Relaxed surfaces of Zn2CrN3 (Cmc21)

Miller indices refer to the conventional cell with roughly a = 9.6 Å, b = 5.6 Å, c = 5.2 Å. A slab's termination, or an adsorbate's site, needn't be the most stable one. Unless it was free, the lattice is the bulk crystal's, which may come from another functional.

A (100) slab (6 Cr, 18 N and 12 Zn atoms, net moment 6 μB), relaxed in r2SCAN:
36
Lattice="5.1636 0 0 0 5.5323 0 0 0 26.8644" pbc="T T F"
N 4.626 1.754 7.223
N 2.044 3.779 7.223
Zn 2.719 1.977 7.411
Zn 0.138 3.556 7.411
Cr 5.099 0.916 8.648
Cr 2.517 4.617 8.648
N 1.786 0.781 8.672
N 4.368 4.751 8.672
N 4.611 1.749 10.123
N 2.029 3.783 10.123
Zn 2.584 1.857 10.285
Zn 0.002 3.675 10.285
Zn 5.157 0.92 11.867
Zn 2.575 4.613 11.867
N 2.017 1.004 11.979
N 4.598 4.528 11.979
Cr 2.51 1.847 13.432
N 4.356 1.99 13.432
N 1.774 3.542 13.432
Cr 5.091 3.686 13.432
N 2.017 1.004 14.886
N 4.598 4.528 14.886
Zn 5.157 0.92 14.998
Zn 2.575 4.613 14.998
Zn 2.584 1.857 16.579
Zn 0.002 3.675 16.579
N 4.611 1.749 16.741
N 2.029 3.783 16.741
N 1.786 0.781 18.192
Cr 5.099 0.916 18.217
Cr 2.517 4.617 18.217
N 4.368 4.751 18.192
Zn 2.719 1.977 19.454
Zn 0.138 3.556 19.454
N 4.626 1.754 19.642
N 2.044 3.779 19.642

A (001) slab (4 Cr, 12 N and 8 Zn atoms, net moment 4 μB), relaxed in r2SCAN with the first 12 atoms held:
24
Lattice="5.4876 0 0 -2.6989 4.778 0 0 0 22.8297" pbc="T T F"
N 2.398 4.108 9.722
N 2.141 0.781 9.973
N -0.373 2.248 9.973
Cr 0.465 0.797 10.457
Zn 3.198 2.399 10.526
Zn 0.516 3.965 10.526
N 0.391 0.67 12.304
N 3.161 2.53 12.554
N 0.648 3.997 12.554
Cr 2.324 3.982 13.039
Zn 2.273 0.814 13.108
Zn -0.409 2.379 13.108
N 0.381 0.653 7.364
N 3.151 2.582 7.458
N 0.699 4.014 7.458
Zn 2.309 0.837 7.643
Zn -0.406 2.422 7.643
Cr 2.352 4.029 7.798
N 2.405 4.121 14.92
N 2.209 0.837 15.215
N -0.357 2.335 15.215
Zn 3.239 2.421 15.376
Zn 0.515 4.011 15.376
Cr 0.473 0.811 15.641

A (010) slab (8 Cr, 24 N and 16 Zn atoms, net moment 8 μB), relaxed in r2SCAN:
48
Lattice="5.1636 0 0 0 9.4789 0 0 0 23.7931" pbc="T T F"
N 4.278 0 7.306
Cr 2.636 0 7.378
N 4.609 3.3 7.421
N 4.609 6.179 7.421
Zn 2.712 3.17 7.595
Zn 2.712 6.309 7.595
N 1.994 1.455 8.086
N 1.994 8.024 8.086
Zn 0.014 1.568 8.172
Cr 5.119 4.739 8.156
Zn 0.014 7.911 8.172
N 1.818 4.739 8.341
N 4.368 4.739 9.921
Zn 2.591 1.538 10.078
N 4.61 1.461 10.129
Cr 2.539 4.739 10.088
Zn 2.591 7.941 10.078
N 4.61 8.018 10.129
N 2.031 3.279 10.883
N 2.031 6.2 10.883
Cr 5.101 0 10.955
Zn 5.161 3.186 10.964
Zn 5.161 6.293 10.964
N 1.788 0 11.121
N 4.37 0 12.672
Cr 2.519 0 12.838
Zn 2.579 3.186 12.829
Zn 2.579 6.293 12.829
N 4.613 3.279 12.91
N 4.613 6.2 12.91
Zn 0.01 1.538 13.715
N 2.028 1.461 13.664
Cr 5.121 4.739 13.705
Zn 0.01 7.941 13.715
N 2.028 8.018 13.664
N 1.786 4.739 13.872
N 4.399 4.739 15.452
Zn 2.596 1.568 15.621
Cr 2.537 4.739 15.637
Zn 2.596 7.911 15.621
N 4.576 1.455 15.707
N 4.576 8.024 15.707
Zn 0.13 3.17 16.198
Zn 0.13 6.309 16.198
Cr 0.055 0 16.415
N 2.027 3.3 16.372
N 2.027 6.179 16.372
N 1.697 0 16.487

A (110) slab (12 Cr, 36 N and 24 Zn atoms, net moment 8 μB), relaxed in r2SCAN:
72
Lattice="5.1636 0 0 0 10.9752 0 0 0 28.6344" pbc="T T F"
Zn 2.656 1.75 7.44
Zn 0.517 0.564 7.486
N 4.546 2.232 7.457
N 4.835 7.912 7.475
Zn 2.653 10.438 8.674
N 4.628 10.377 8.659
N 1.777 3.037 8.839
Cr 5.102 3.115 8.777
N 4.548 4.694 8.807
Cr 0.017 8.649 8.777
Zn 2.63 4.812 8.951
N 1.849 8.628 8.985
N 4.327 2.288 10.246
N 4.349 7.79 10.224
N 2.018 0.538 10.338
Zn 5.152 5.912 10.28
N 1.987 6.057 10.281
Cr 2.545 7.738 10.289
Zn 5.119 0.371 10.356
Cr 2.488 2.199 10.393
N 1.996 3.081 11.799
N 2.019 8.519 11.779
Zn 5.121 3.131 11.939
Zn 2.562 5.016 11.938
Zn 0.004 8.591 11.932
N 4.591 5.049 12.032
Zn 2.558 10.431 11.967
N 4.583 10.497 12.073
Cr 5.077 0.372 13.523
N 4.583 2.052 13.537
Zn 2.559 2.172 13.519
Cr 5.083 5.866 13.505
Zn 2.588 7.665 13.494
N 1.768 5.788 13.639
N 4.613 7.543 13.551
N 1.761 0.295 13.656
N 4.342 5.013 14.978
N 4.35 10.495 14.996
Zn 5.141 3.136 15.115
N 2.001 3.256 15.098
Cr 2.495 4.936 15.111
Zn 0.007 8.619 15.14
N 2.031 8.74 15.084
Cr 2.502 10.417 15.129
N 2.009 0.259 16.602
N 2.001 5.787 16.562
Zn 5.144 0.292 16.696
Zn 2.539 2.177 16.695
Zn 5.139 5.853 16.667
Zn 2.586 7.693 16.702
N 4.577 2.227 16.836
N 4.601 7.765 16.855
Cr 5.07 3.109 18.241
N 4.6 4.771 18.297
Zn 2.537 4.937 18.278
Cr 5.127 8.545 18.346
N 1.745 3.02 18.389
N 1.767 8.494 18.41
N 4.569 10.226 18.354
Zn 2.57 10.371 18.354
N 4.431 7.655 19.65
Zn 0.048 0.496 19.684
N 1.966 0.614 19.828
N 4.359 2.271 19.795
Cr 2.52 2.193 19.858
Cr 2.599 7.634 19.857
Zn 0.071 5.845 19.96
N 2.047 5.907 19.976
Zn 3.099 4.744 21.148
N 1.964 3.076 21.177
Zn 0.074 3.558 21.194
N 2.253 8.371 21.16
